Relaxed structures from a DFT study of B at the coincidence interface of Ir(111) with two sheets of graphene

They can include metastable forms and reference structures, such as a clean host or a free molecule. Learned potentials proposed many of the starting structures, and made any amorphous part.

A periodic cell (BIr108), relaxed in r2SCAN+rVV10:
109
Lattice="11.4992 0 0 0 11.4992 0 0 0 11.4992" pbc="T T T"
Ir 5.753 5.756 -0.001
Ir 9.575 5.756 -0.001
Ir 7.664 7.668 0
Ir 9.575 9.579 -0.001
B 1.915 1.918 1.916
Ir 3.962 1.917 1.916
Ir 7.664 1.918 1.916
Ir 11.367 1.918 1.916
Ir 5.758 3.848 1.916
Ir 9.571 3.848 1.916
Ir 1.915 3.965 1.917
Ir 3.845 5.761 1.916
Ir 7.665 5.75 1.916
Ir 11.483 5.761 1.917
Ir 1.915 7.667 1.916
Ir 5.746 7.667 1.916
Ir 9.582 7.668 1.917
Ir 3.846 9.573 1.916
Ir 7.664 9.584 1.916
Ir 11.483 9.573 1.916
Ir 1.915 11.37 1.916
Ir 5.758 11.486 1.916
Ir 9.57 11.486 1.917
Ir 5.758 1.917 3.847
Ir 9.57 1.918 3.847
Ir 7.664 3.839 3.837
Ir 3.848 3.851 3.849
Ir 11.481 3.851 3.85
Ir 1.915 5.761 3.847
Ir 5.753 5.756 3.833
Ir 9.575 5.756 3.834
Ir 3.835 7.667 3.837
Ir 7.664 7.667 3.832
Ir 11.493 7.667 3.837
Ir 1.914 9.573 3.847
Ir 5.753 9.579 3.833
Ir 9.575 9.578 3.833
Ir 3.847 11.483 3.849
Ir 7.664 11.496 3.837
Ir 11.48 11.484 3.849
Ir 1.915 1.918 3.963
Ir 7.664 1.918 5.748
Ir 1.914 7.667 5.748
Ir 5.753 0.001 5.755
Ir 9.575 0 5.755
Ir 3.845 1.917 5.76
Ir 11.484 1.917 5.759
Ir 1.915 3.848 5.76
Ir 5.753 3.835 5.755
Ir 9.575 3.835 5.755
Ir 3.832 5.756 5.754
Ir 7.664 5.752 5.75
Ir 11.496 5.757 5.755
Ir 5.749 7.667 5.75
Ir 9.579 7.668 5.751
Ir 3.832 9.578 5.755
Ir 7.664 9.583 5.75
Ir 11.497 9.578 5.755
Ir 1.914 11.487 5.76
Ir 7.664 0.001 7.666
Ir 1.915 1.918 7.666
Ir 5.746 1.918 7.666
Ir 9.582 1.917 7.666
Ir 3.836 3.838 7.666
Ir 7.665 3.834 7.666
Ir 11.493 3.838 7.666
Ir 1.915 5.75 7.666
Ir 5.748 5.752 7.666
Ir 9.58 5.752 7.666
Ir 3.831 7.667 7.666
Ir 7.664 7.667 7.666
Ir 11.498 7.668 7.666
Ir 1.914 9.585 7.666
Ir 5.748 9.583 7.666
Ir 9.58 9.583 7.666
Ir 3.836 11.497 7.666
Ir 11.493 11.496 7.666
Ir 5.753 0 9.577
Ir 9.575 0.001 9.576
Ir 3.845 1.918 9.572
Ir 7.664 1.918 9.583
Ir 11.483 1.918 9.572
Ir 1.915 3.848 9.572
Ir 5.753 3.835 9.577
Ir 9.576 3.835 9.577
Ir 3.832 5.756 9.577
Ir 7.664 5.752 9.582
Ir 11.497 5.756 9.576
Ir 1.915 7.668 9.584
Ir 5.749 7.667 9.581
Ir 9.58 7.668 9.581
Ir 3.833 9.578 9.576
Ir 7.664 9.583 9.582
Ir 11.497 9.579 9.577
Ir 1.914 11.486 9.572
Ir 1.914 1.918 11.369
Ir 5.758 1.917 11.485
Ir 9.57 1.918 11.485
Ir 7.664 3.838 11.494
Ir 3.848 3.851 11.482
Ir 11.482 3.851 11.482
Ir 1.915 5.762 11.484
Ir 3.835 7.667 11.495
Ir 11.493 7.667 11.494
Ir 1.915 9.573 11.484
Ir 5.753 9.579 11.498
Ir 3.848 11.484 11.482
Ir 7.664 11.496 11.494
Ir 11.48 11.484 11.482

A periodic cell (BIr107), relaxed in r2SCAN+rVV10:
108
Lattice="11.4992 0 0 0 11.4992 0 0 0 11.4992" pbc="T T T"
Ir 0.001 -0.001 -0.001
Ir 3.844 0.001 0.001
B 8.938 0 0
Ir 1.902 1.915 0
Ir 5.756 1.888 0
Ir 9.537 1.965 0
Ir 0.009 3.845 0
Ir 3.823 3.827 -0.001
Ir 7.635 3.821 0.001
Ir 1.926 5.749 0.001
Ir 9.57 5.75 0.001
Ir 5.735 5.75 0
Ir 0.009 7.653 0.001
Ir 3.822 7.672 0
Ir 7.636 7.678 -0.001
Ir 9.536 9.534 0
Ir 1.901 9.585 0
Ir 5.755 9.61 0.001
Ir 1.902 -0.001 1.913
Ir 5.755 0 1.891
Ir -0.001 1.925 1.926
Ir 3.826 1.917 1.917
Ir 7.627 1.912 1.913
Ir 1.905 3.834 1.92
Ir 5.734 3.832 1.917
Ir 9.572 3.83 1.914
Ir 3.82 5.75 1.923
Ir 7.652 5.75 1.916
Ir 11.489 5.75 1.919
Ir 1.905 7.665 1.92
Ir 5.735 7.667 1.917
Ir 9.573 7.667 1.915
Ir 3.826 9.582 1.918
Ir 7.627 9.587 1.913
Ir 11.498 9.574 1.926
Ir 9.537 -0.001 1.965
Ir 0.009 -0.001 3.846
Ir 3.822 0 3.828
Ir 7.636 -0.001 3.823
Ir 1.906 1.919 3.834
Ir 5.734 1.917 3.832
Ir 9.573 1.914 3.831
Ir 3.825 3.832 3.833
Ir 7.656 3.832 3.832
Ir 11.482 3.834 3.835
Ir 1.903 5.749 3.835
Ir 5.737 5.75 3.838
Ir 9.571 5.749 3.828
Ir 3.825 7.667 3.832
Ir 7.657 7.667 3.832
Ir 11.483 7.665 3.836
Ir 1.905 9.579 3.834
Ir 5.734 9.583 3.831
Ir 9.572 9.585 3.831
Ir 1.926 0 5.75
Ir 5.735 0 5.749
Ir 9.571 0 5.75
Ir 11.49 1.918 5.75
Ir 1.902 3.835 5.75
Ir 9.572 3.828 5.75
Ir 7.662 5.749 5.75
Ir 11.485 5.749 5.749
Ir 1.903 7.665 5.75
Ir 5.738 7.662 5.75
Ir 3.819 9.576 5.75
Ir 11.49 9.581 5.75
Ir 3.819 1.923 5.75
Ir 7.652 1.917 5.75
Ir 5.737 3.837 5.75
Ir 3.819 5.75 5.75
Ir 9.571 7.671 5.75
Ir 7.651 9.582 5.75
Ir 0.009 0 7.654
Ir 3.821 -0.001 7.672
Ir 7.637 0 7.676
Ir 1.905 1.92 7.665
Ir 5.735 1.916 7.668
Ir 9.573 1.913 7.668
Ir 3.825 3.832 7.667
Ir 7.656 3.832 7.668
Ir 11.482 3.835 7.664
Ir 1.904 5.75 7.664
Ir 5.737 5.75 7.662
Ir 9.572 5.75 7.672
Ir 3.825 7.667 7.667
Ir 7.656 7.667 7.668
Ir 11.483 7.663 7.664
Ir 1.906 9.579 7.665
Ir 5.734 9.584 7.668
Ir 9.574 9.585 7.668
Ir 9.536 0 9.534
Ir 1.901 -0.001 9.586
Ir 5.755 0 9.609
Ir -0.001 1.926 9.573
Ir 3.826 1.917 9.582
Ir 7.627 1.912 9.587
Ir 1.905 3.834 9.579
Ir 5.734 3.832 9.583
Ir 9.572 3.831 9.585
Ir 3.82 5.749 9.576
Ir 7.651 5.749 9.583
Ir 11.489 5.749 9.581
Ir 1.905 7.665 9.579
Ir 5.735 7.668 9.584
Ir 9.574 7.668 9.585
Ir 3.826 9.582 9.582
Ir 7.627 9.587 9.587
Ir 11.498 9.573 9.573

A periodic cell (BC64Ir78), relaxed in r2SCAN+rVV10 with the first 45 atoms held:
143
Lattice="9.4881 2.3477 0 -6.7772 7.0431 0 0 0 21.2201" pbc="T T T"
C 3.05 2.923 15.639
C 5.421 3.511 15.639
C 4.066 3.901 15.63
C 3.727 5.27 15.639
C 1.017 0.967 15.684
C 3.389 1.554 15.655
C 5.76 2.142 15.655
C 0.678 2.336 15.676
C -0.678 2.728 15.681
C 8.132 2.728 15.684
C 1.695 3.314 15.655
C -1.017 4.097 15.677
C 7.792 4.097 15.676
C -2.373 4.488 15.678
C 6.437 4.489 15.655
C 1.356 4.683 15.658
C 0 5.075 15.678
C 2.372 5.661 15.655
C -2.712 5.858 15.677
C 6.098 5.858 15.658
C -4.067 6.249 15.681
C 4.743 6.248 15.655
C -0.339 6.445 15.677
C -1.695 6.837 15.678
C 2.033 7.031 15.676
C 0.677 7.423 15.681
C -4.405 7.619 15.676
C 4.404 7.618 15.676
C 3.049 8.009 15.684
C -2.033 8.207 15.658
C 0.338 8.793 15.676
C 2.71 9.379 15.696
Ir -1.356 2.334 19.129
Ir 1.353 2.339 19.13
Ir 4.063 2.337 19.133
Ir 6.775 2.333 19.13
Ir -2.71 4.682 19.129
Ir 0 4.686 19.129
Ir 2.712 4.686 19.133
Ir 5.422 4.681 19.133
Ir -4.069 7.033 19.129
Ir -1.358 7.031 19.129
Ir 1.357 7.033 19.129
Ir 4.069 7.032 19.13
Ir 2.71 9.379 19.128
Ir -0.003 1.553 0.079
Ir 2.706 1.554 0.077
Ir 5.418 1.554 0.078
Ir -1.359 3.9 0.076
Ir 1.353 3.902 0.079
Ir 4.062 3.903 0.083
Ir 6.774 3.901 0.08
Ir -5.425 6.249 0.08
Ir -2.715 6.248 0.077
Ir -0.002 6.25 0.077
Ir 5.418 6.248 0.081
Ir 2.709 6.25 0.082
Ir 1.354 8.597 0.077
Ir 1.35 0.771 2.278
Ir -2.711 3.117 2.277
Ir -0.004 3.117 2.277
Ir 2.703 3.114 2.277
Ir 5.417 3.116 2.279
Ir 8.129 3.119 2.278
Ir -4.069 5.466 2.279
Ir -1.359 5.465 2.276
Ir 1.349 5.466 2.279
Ir 4.062 5.466 2.285
Ir -2.716 7.812 2.276
Ir -0.005 7.814 2.277
Ir 2.705 7.817 2.278
Ir -1.365 2.335 4.504
Ir 1.353 2.336 4.503
Ir 4.068 2.336 4.498
Ir 6.773 2.331 4.5
Ir -2.722 4.686 4.499
Ir -0.007 4.68 4.5
Ir 2.709 4.684 4.501
Ir 5.412 4.682 4.5
Ir -4.071 7.03 4.501
Ir -1.361 7.028 4.506
Ir 1.349 7.021 4.499
Ir 4.063 7.025 4.502
Ir 2.706 9.372 4.505
Ir -0.007 1.549 6.7
Ir 2.697 1.557 6.698
Ir 5.419 1.55 6.7
Ir -1.365 3.886 6.7
Ir 1.347 3.884 6.701
Ir 4.059 3.893 6.704
Ir 6.78 3.903 6.697
Ir -2.722 6.249 6.702
Ir -0.009 6.239 6.702
Ir 2.701 6.245 6.705
Ir 5.417 6.246 6.705
Ir -5.438 6.253 6.703
Ir 1.359 8.593 6.696
Ir 1.423 0.728 8.924
Ir -2.753 3.128 8.866
Ir 2.73 3.134 8.866
Ir 5.406 3.113 8.877
Ir 8.044 3.061 8.911
Ir -0.016 3.196 8.924
Ir -4.072 5.457 8.878
Ir -1.374 5.466 8.877
Ir 1.346 5.466 8.878
Ir 4.056 5.46 8.875
Ir -2.711 7.814 8.875
Ir -0.013 7.798 8.875
Ir 2.703 7.773 8.864
B -0.024 1.534 10.073
C 3.864 5.322 12.35
C 2.507 0.627 12.398
C 4.88 1.214 12.356
C -0.201 1.409 12.387
C -1.565 1.802 12.413
C 7.254 1.801 12.38
C 2.172 1.997 12.412
C 0.82 2.393 12.431
C 4.542 2.582 12.357
C 3.187 2.974 12.372
C -1.898 3.169 12.39
C 6.913 3.17 12.39
C -3.254 3.56 12.364
C 5.558 3.561 12.36
C 0.477 3.759 12.409
C -0.879 4.147 12.386
C 2.847 4.344 12.365
C 1.492 4.735 12.38
C -3.591 4.931 12.364
C 5.219 4.93 12.356
C -4.947 5.321 12.384
C -1.219 5.516 12.356
C -2.576 5.908 12.361
C 1.153 6.105 12.366
C -0.202 6.495 12.36
C -5.285 6.689 12.415
C 3.525 6.691 12.371
C -6.639 7.075 12.429
C 2.171 7.082 12.379
C -2.914 7.278 12.363
C -0.54 7.866 12.355
C 1.832 8.451 12.401

A periodic cell (BC64Ir78), relaxed in r2SCAN+rVV10 with the first 45 atoms held:
143
Lattice="9.4881 2.3477 0 -6.7772 7.0431 0 0 0 21.2201" pbc="T T T"
C 3.05 2.923 15.639
C 5.421 3.511 15.639
C 4.066 3.901 15.63
C 3.727 5.27 15.639
C 1.017 0.967 15.684
C 3.389 1.554 15.655
C 5.76 2.142 15.655
C 0.678 2.336 15.676
C -0.678 2.728 15.681
C 8.132 2.728 15.684
C 1.695 3.314 15.655
C -1.017 4.097 15.677
C 7.792 4.097 15.676
C -2.373 4.488 15.678
C 6.437 4.489 15.655
C 1.356 4.683 15.658
C 0 5.075 15.678
C 2.372 5.661 15.655
C -2.712 5.858 15.677
C 6.098 5.858 15.658
C -4.067 6.249 15.681
C 4.743 6.248 15.655
C -0.339 6.445 15.677
C -1.695 6.837 15.678
C 2.033 7.031 15.676
C 0.677 7.423 15.681
C -4.405 7.619 15.676
C 4.404 7.618 15.676
C 3.049 8.009 15.684
C -2.033 8.207 15.658
C 0.338 8.793 15.676
C 2.71 9.379 15.696
Ir -1.356 2.334 19.129
Ir 1.353 2.339 19.13
Ir 4.063 2.337 19.133
Ir 6.775 2.333 19.13
Ir -2.71 4.682 19.129
Ir 0 4.686 19.129
Ir 2.712 4.686 19.133
Ir 5.422 4.681 19.133
Ir -4.069 7.033 19.129
Ir -1.358 7.031 19.129
Ir 1.357 7.033 19.129
Ir 4.069 7.032 19.13
Ir 2.71 9.379 19.128
Ir 0.001 1.556 0.078
Ir 2.712 1.556 0.078
Ir 5.423 1.556 0.076
Ir -1.355 3.902 0.079
Ir 1.357 3.903 0.076
Ir 4.069 3.905 0.08
Ir 6.779 3.904 0.081
Ir -5.419 6.252 0.077
Ir -2.709 6.25 0.077
Ir 0.002 6.251 0.076
Ir 2.714 6.253 0.078
Ir 5.426 6.251 0.081
Ir 1.357 8.6 0.078
Ir 1.361 0.775 2.277
Ir -2.706 3.121 2.283
Ir 0.009 3.121 2.276
Ir 2.715 3.12 2.276
Ir 5.424 3.118 2.277
Ir 8.138 3.12 2.278
Ir -4.063 5.474 2.276
Ir -1.349 5.47 2.276
Ir 1.361 5.469 2.275
Ir 4.07 5.471 2.279
Ir -2.708 7.818 2.276
Ir 0.004 7.816 2.276
Ir 2.715 7.818 2.277
Ir -1.352 2.339 4.499
Ir 1.359 2.34 4.502
Ir 4.077 2.341 4.502
Ir 6.792 2.341 4.497
Ir -2.702 4.681 4.498
Ir 0.001 4.691 4.496
Ir 2.716 4.686 4.499
Ir 5.433 4.689 4.499
Ir -4.059 7.029 4.502
Ir -1.348 7.035 4.498
Ir 1.363 7.034 4.505
Ir 4.072 7.027 4.498
Ir 2.72 9.38 4.5
Ir 0.022 1.56 6.701
Ir 2.72 1.556 6.697
Ir 5.425 1.564 6.694
Ir -1.342 3.905 6.702
Ir 1.36 3.894 6.695
Ir 4.075 3.892 6.697
Ir 6.789 3.901 6.702
Ir 2.719 6.247 6.7
Ir -5.402 6.254 6.698
Ir -2.711 6.257 6.696
Ir 0.006 6.255 6.699
Ir 5.43 6.253 6.703
Ir 1.371 8.6 6.7
Ir 1.298 0.727 8.924
Ir -2.698 3.12 8.873
Ir -0.021 3.137 8.865
Ir 5.463 3.142 8.861
Ir 8.14 3.119 8.876
Ir 2.718 3.217 8.913
Ir -4.051 5.434 8.864
Ir -1.34 5.465 8.876
Ir 1.357 5.478 8.873
Ir 4.083 5.476 8.874
Ir -2.614 7.776 8.908
Ir 0.022 7.823 8.873
Ir 2.722 7.808 8.875
B 2.741 1.568 10.057
C -2.405 3.14 12.347
C 0.305 7.445 12.348
C 0.641 0.988 12.42
C -0.712 1.379 12.384
C 3.016 1.575 12.396
C 1.654 1.968 12.436
C 5.388 2.164 12.385
C 4.038 2.558 12.415
C -1.05 2.749 12.368
C 7.76 2.749 12.361
C 6.405 3.141 12.364
C 1.321 3.337 12.412
C -0.034 3.727 12.375
C 3.695 3.923 12.398
C 2.339 4.312 12.39
C -2.744 4.509 12.355
C 6.066 4.51 12.359
C -4.099 4.9 12.362
C 4.711 4.901 12.367
C -0.371 5.097 12.357
C -1.727 5.487 12.359
C 2.001 5.682 12.359
C 0.644 6.074 12.352
C -4.438 6.269 12.398
C 4.372 6.27 12.357
C -5.794 6.662 12.394
C 3.017 6.661 12.356
C -2.066 6.856 12.387
C -3.42 7.242 12.418
C -1.051 7.836 12.37
C 2.678 8.031 12.359
C 1.322 8.423 12.356

A periodic cell (C64Ir78), relaxed in r2SCAN+rVV10 with the first 45 atoms held:
142
Lattice="9.4881 2.3477 0 -6.7772 7.0431 0 0 0 21.2201" pbc="T T T"
C 3.05 2.923 15.639
C 5.421 3.511 15.639
C 4.066 3.901 15.63
C 3.727 5.27 15.639
C 1.017 0.967 15.684
C 3.389 1.554 15.655
C 5.76 2.142 15.655
C 0.678 2.336 15.676
C -0.678 2.728 15.681
C 8.132 2.728 15.684
C 1.695 3.314 15.655
C -1.017 4.097 15.677
C 7.792 4.097 15.676
C -2.373 4.488 15.678
C 6.437 4.489 15.655
C 1.356 4.683 15.658
C 0 5.075 15.678
C 2.372 5.661 15.655
C -2.712 5.858 15.677
C 6.098 5.858 15.658
C -4.067 6.249 15.681
C 4.743 6.248 15.655
C -0.339 6.445 15.677
C -1.695 6.837 15.678
C 2.033 7.031 15.676
C 0.677 7.423 15.681
C -4.405 7.619 15.676
C 4.404 7.618 15.676
C 3.049 8.009 15.684
C -2.033 8.207 15.658
C 0.338 8.793 15.676
C 2.71 9.379 15.696
Ir -1.356 2.334 19.129
Ir 1.353 2.339 19.13
Ir 4.063 2.337 19.133
Ir 6.775 2.333 19.13
Ir -2.71 4.682 19.129
Ir 0 4.686 19.129
Ir 2.712 4.686 19.133
Ir 5.422 4.681 19.133
Ir -4.069 7.033 19.129
Ir -1.358 7.031 19.129
Ir 1.357 7.033 19.129
Ir 4.069 7.032 19.13
Ir 2.71 9.379 19.128
Ir -0.002 1.554 0.081
Ir 2.708 1.555 0.081
Ir 5.42 1.555 0.08
Ir -1.357 3.902 0.079
Ir 1.353 3.903 0.08
Ir 4.065 3.903 0.082
Ir 6.777 3.902 0.081
Ir -5.424 6.251 0.081
Ir -2.713 6.25 0.079
Ir -0.001 6.251 0.079
Ir 2.71 6.252 0.081
Ir 5.42 6.251 0.08
Ir 1.354 8.598 0.081
Ir 1.354 0.772 2.283
Ir -2.712 3.12 2.281
Ir -0.002 3.12 2.281
Ir 2.709 3.12 2.282
Ir 5.421 3.119 2.282
Ir 8.131 3.12 2.283
Ir -4.068 5.468 2.281
Ir -1.357 5.467 2.28
Ir 1.354 5.468 2.281
Ir 4.065 5.468 2.282
Ir -2.712 7.815 2.281
Ir -0.001 7.815 2.281
Ir 2.71 7.815 2.283
Ir -1.357 2.335 4.508
Ir 1.354 2.335 4.508
Ir 4.065 2.335 4.508
Ir 6.776 2.335 4.508
Ir -2.712 4.683 4.506
Ir -0.002 4.683 4.507
Ir 2.709 4.683 4.507
Ir 5.421 4.683 4.507
Ir -4.068 7.031 4.508
Ir -1.357 7.031 4.507
Ir 1.354 7.031 4.508
Ir 4.065 7.031 4.508
Ir 2.709 9.378 4.509
Ir -0.002 1.553 6.71
Ir 2.709 1.552 6.709
Ir 5.42 1.551 6.708
Ir -1.357 3.901 6.709
Ir 1.353 3.901 6.708
Ir 4.065 3.9 6.707
Ir 6.776 3.9 6.709
Ir -5.423 6.248 6.71
Ir -2.712 6.247 6.708
Ir -0.002 6.247 6.709
Ir 2.71 6.248 6.709
Ir 5.422 6.248 6.708
Ir 1.354 8.595 6.71
Ir 1.352 0.773 8.88
Ir -2.711 3.116 8.879
Ir -0.002 3.121 8.88
Ir 2.708 3.122 8.876
Ir 5.418 3.116 8.876
Ir 8.13 3.117 8.88
Ir -4.067 5.465 8.88
Ir -1.358 5.467 8.882
Ir 1.355 5.47 8.879
Ir 4.067 5.466 8.876
Ir -2.717 7.814 8.879
Ir -0.004 7.814 8.88
Ir 2.711 7.814 8.88
C 0.962 0.979 12.334
C -0.394 1.37 12.333
C 1.979 1.957 12.349
C 5.706 2.154 12.35
C -0.733 2.739 12.33
C 8.078 2.74 12.331
C -2.089 3.131 12.329
C 6.721 3.132 12.345
C 0.285 3.717 12.333
C -2.428 4.5 12.326
C 6.382 4.501 12.347
C -3.783 4.891 12.33
C -0.054 5.087 12.328
C -1.411 5.479 12.316
C 2.318 5.673 12.349
C 0.962 6.065 12.332
C -4.121 6.262 12.331
C 4.688 6.261 12.347
C -5.477 6.652 12.333
C 3.333 6.651 12.345
C -1.749 6.849 12.329
C -3.104 7.24 12.334
C 0.623 7.435 12.33
C -0.733 7.827 12.333
C 2.995 8.022 12.331
C 1.639 8.413 12.332
C 3.335 1.567 12.353
C 4.35 2.545 12.362
C 1.641 3.326 12.351
C 4.011 3.914 12.368
C 2.656 4.304 12.361
C 5.027 4.892 12.358

A periodic cell (BC64Ir78), relaxed in r2SCAN+rVV10 with the first 45 atoms held:
143
Lattice="9.4881 2.3477 0 -6.7772 7.0431 0 0 0 21.2201" pbc="T T T"
C 3.05 2.923 15.639
C 5.421 3.511 15.639
C 4.066 3.901 15.63
C 3.727 5.27 15.639
C 1.017 0.967 15.684
C 3.389 1.554 15.655
C 5.76 2.142 15.655
C 0.678 2.336 15.676
C -0.678 2.728 15.681
C 8.132 2.728 15.684
C 1.695 3.314 15.655
C -1.017 4.097 15.677
C 7.792 4.097 15.676
C -2.373 4.488 15.678
C 6.437 4.489 15.655
C 1.356 4.683 15.658
C 0 5.075 15.678
C 2.372 5.661 15.655
C -2.712 5.858 15.677
C 6.098 5.858 15.658
C -4.067 6.249 15.681
C 4.743 6.248 15.655
C -0.339 6.445 15.677
C -1.695 6.837 15.678
C 2.033 7.031 15.676
C 0.677 7.423 15.681
C -4.405 7.619 15.676
C 4.404 7.618 15.676
C 3.049 8.009 15.684
C -2.033 8.207 15.658
C 0.338 8.793 15.676
C 2.71 9.379 15.696
Ir -1.356 2.334 19.129
Ir 1.353 2.339 19.13
Ir 4.063 2.337 19.133
Ir 6.775 2.333 19.13
Ir -2.71 4.682 19.129
Ir 0 4.686 19.129
Ir 2.712 4.686 19.133
Ir 5.422 4.681 19.133
Ir -4.069 7.033 19.129
Ir -1.358 7.031 19.129
Ir 1.357 7.033 19.129
Ir 4.069 7.032 19.13
Ir 2.71 9.379 19.128
Ir 0.001 1.559 0.081
Ir 2.711 1.558 0.079
Ir 5.424 1.558 0.078
Ir -1.352 3.905 0.08
Ir 1.356 3.905 0.08
Ir 4.068 3.905 0.077
Ir 6.781 3.906 0.079
Ir -5.421 6.254 0.078
Ir -2.709 6.253 0.075
Ir 0.002 6.253 0.077
Ir 2.713 6.254 0.078
Ir 5.425 6.254 0.077
Ir 1.357 8.602 0.077
Ir 1.36 0.776 2.278
Ir -2.707 3.127 2.278
Ir 0.005 3.125 2.283
Ir 2.72 3.125 2.276
Ir 5.427 3.124 2.276
Ir 8.135 3.122 2.277
Ir -4.062 5.474 2.276
Ir -1.352 5.477 2.275
Ir 1.362 5.474 2.277
Ir 4.072 5.473 2.275
Ir -2.705 7.821 2.276
Ir 0.004 7.822 2.276
Ir 2.715 7.821 2.276
Ir -1.344 2.347 4.499
Ir 1.359 2.344 4.5
Ir 4.069 2.345 4.502
Ir 6.788 2.346 4.502
Ir -2.705 4.685 4.497
Ir 0.009 4.687 4.498
Ir 2.711 4.697 4.495
Ir 5.427 4.692 4.498
Ir -6.763 7.041 4.498
Ir -4.058 7.037 4.5
Ir -1.348 7.034 4.501
Ir 1.363 7.041 4.498
Ir 4.074 7.04 4.504
Ir 0.011 1.561 6.703
Ir 2.733 1.567 6.702
Ir 5.431 1.563 6.696
Ir -1.347 3.914 6.703
Ir 1.368 3.913 6.702
Ir 4.07 3.901 6.692
Ir 6.788 3.9 6.695
Ir -5.406 6.26 6.7
Ir -2.691 6.262 6.699
Ir -0.001 6.265 6.696
Ir 2.716 6.263 6.699
Ir 5.43 6.254 6.7
Ir 1.358 8.615 6.696
Ir 1.363 0.782 8.877
Ir -2.694 3.139 8.874
Ir 0.012 3.131 8.873
Ir 2.689 3.147 8.863
Ir 5.428 3.234 8.903
Ir 8.173 3.152 8.862
Ir -1.339 5.444 8.866
Ir -4.055 5.47 8.875
Ir 1.372 5.476 8.876
Ir 4.067 5.488 8.871
Ir -2.768 7.781 8.928
Ir 0.097 7.787 8.911
Ir 2.734 7.833 8.874
B 5.452 1.593 10.049
C 0.245 3.424 12.348
C 2.955 7.728 12.35
C 0.922 0.685 12.362
C -0.434 1.077 12.36
C 3.292 1.272 12.426
C 1.938 1.663 12.387
C 5.665 1.858 12.405
C 4.303 2.252 12.439
C -0.772 2.445 12.355
C 8.037 2.447 12.38
C -2.128 2.836 12.358
C 6.686 2.841 12.409
C 1.6 3.032 12.37
C 3.971 3.62 12.407
C 2.616 4.01 12.377
C -2.467 4.206 12.357
C 6.344 4.206 12.387
C -3.822 4.597 12.356
C 4.988 4.596 12.381
C -0.094 4.793 12.361
C -1.45 5.183 12.369
C 2.279 5.38 12.36
C 0.923 5.771 12.368
C -4.161 5.967 12.366
C 4.65 5.966 12.355
C -5.516 6.359 12.358
C 3.294 6.357 12.354
C -1.789 6.552 12.415
C -3.144 6.945 12.405
C 0.584 7.139 12.398
C -0.771 7.525 12.43
C 1.599 8.119 12.374

A periodic cell (BC64Ir78), relaxed in r2SCAN+rVV10 with the first 45 atoms held:
143
Lattice="9.4881 2.3477 0 -6.7772 7.0431 0 0 0 21.2201" pbc="T T T"
C 3.05 2.923 15.639
C 5.421 3.511 15.639
C 4.066 3.901 15.63
C 3.727 5.27 15.639
C 1.017 0.967 15.684
C 3.389 1.554 15.655
C 5.76 2.142 15.655
C 0.678 2.336 15.676
C -0.678 2.728 15.681
C 8.132 2.728 15.684
C 1.695 3.314 15.655
C -1.017 4.097 15.677
C 7.792 4.097 15.676
C -2.373 4.488 15.678
C 6.437 4.489 15.655
C 1.356 4.683 15.658
C 0 5.075 15.678
C 2.372 5.661 15.655
C -2.712 5.858 15.677
C 6.098 5.858 15.658
C -4.067 6.249 15.681
C 4.743 6.248 15.655
C -0.339 6.445 15.677
C -1.695 6.837 15.678
C 2.033 7.031 15.676
C 0.677 7.423 15.681
C -4.405 7.619 15.676
C 4.404 7.618 15.676
C 3.049 8.009 15.684
C -2.033 8.207 15.658
C 0.338 8.793 15.676
C 2.71 9.379 15.696
Ir -1.356 2.334 19.129
Ir 1.353 2.339 19.13
Ir 4.063 2.337 19.133
Ir 6.775 2.333 19.13
Ir -2.71 4.682 19.129
Ir 0 4.686 19.129
Ir 2.712 4.686 19.133
Ir 5.422 4.681 19.133
Ir -4.069 7.033 19.129
Ir -1.358 7.031 19.129
Ir 1.357 7.033 19.129
Ir 4.069 7.032 19.13
Ir 2.71 9.379 19.128
Ir -0.002 1.554 0.078
Ir 2.709 1.554 0.077
Ir 5.421 1.553 0.079
Ir -1.357 3.903 0.08
Ir 1.352 3.903 0.079
Ir 4.065 3.902 0.08
Ir 6.776 3.902 0.077
Ir -2.712 6.25 0.08
Ir -0.002 6.25 0.08
Ir -5.423 6.251 0.078
Ir 2.709 6.25 0.077
Ir 5.421 6.251 0.079
Ir 1.354 8.597 0.078
Ir 1.354 0.772 2.277
Ir -2.715 3.116 2.277
Ir -0.002 3.118 2.279
Ir 2.71 3.12 2.277
Ir 5.419 3.12 2.277
Ir 8.131 3.119 2.278
Ir -4.069 5.468 2.279
Ir -1.357 5.467 2.284
Ir 1.359 5.467 2.277
Ir 4.065 5.466 2.277
Ir -2.714 7.819 2.277
Ir 0 7.815 2.279
Ir 2.711 7.815 2.277
Ir -1.349 2.338 4.498
Ir 1.356 2.333 4.501
Ir 4.066 2.331 4.504
Ir 6.777 2.336 4.501
Ir -2.709 4.686 4.5
Ir -0.005 4.684 4.5
Ir 2.706 4.685 4.504
Ir 5.424 4.686 4.503
Ir -4.069 7.023 4.499
Ir -1.355 7.027 4.501
Ir 1.348 7.036 4.499
Ir 4.063 7.03 4.501
Ir 2.71 9.378 4.507
Ir 0.004 1.554 6.701
Ir 2.72 1.554 6.698
Ir 5.411 1.56 6.701
Ir -1.356 3.897 6.704
Ir 1.365 3.905 6.7
Ir 4.065 3.9 6.699
Ir 6.769 3.908 6.697
Ir -5.425 6.242 6.703
Ir -2.714 6.248 6.705
Ir 0.001 6.249 6.704
Ir 2.706 6.237 6.699
Ir 5.42 6.235 6.7
Ir 1.35 8.599 6.702
Ir 1.351 0.76 8.876
Ir -2.683 3.137 8.865
Ir -0.007 3.117 8.878
Ir 2.636 3.068 8.92
Ir 5.497 3.08 8.92
Ir 8.139 3.123 8.875
Ir -4.067 5.47 8.878
Ir -1.357 5.464 8.876
Ir 1.321 5.481 8.866
Ir 4.059 5.551 8.919
Ir -2.711 7.777 8.866
Ir 0.001 7.81 8.878
Ir 2.7 7.818 8.875
B 4.062 3.899 10.079
C 1.003 0.961 12.358
C -0.353 1.352 12.358
C 3.376 1.545 12.395
C 2.02 1.939 12.382
C 5.747 2.132 12.399
C 4.393 2.517 12.414
C -0.692 2.72 12.363
C 8.117 2.721 12.358
C -2.047 3.113 12.37
C 6.761 3.112 12.382
C 1.679 3.308 12.398
C 0.324 3.699 12.372
C 4.052 3.894 12.37
C 2.689 4.288 12.414
C -2.386 4.481 12.365
C 6.425 4.483 12.396
C -3.742 4.873 12.373
C 5.074 4.878 12.414
C -0.014 5.068 12.364
C -1.37 5.46 12.351
C 2.356 5.655 12.395
C 1.001 6.046 12.37
C -4.081 6.242 12.363
C 4.731 6.243 12.399
C -5.436 6.633 12.359
C 3.374 6.632 12.382
C -1.708 6.829 12.364
C -3.063 7.219 12.37
C 0.664 7.416 12.363
C -0.692 7.807 12.373
C 3.036 8.002 12.358
C 1.679 8.394 12.358
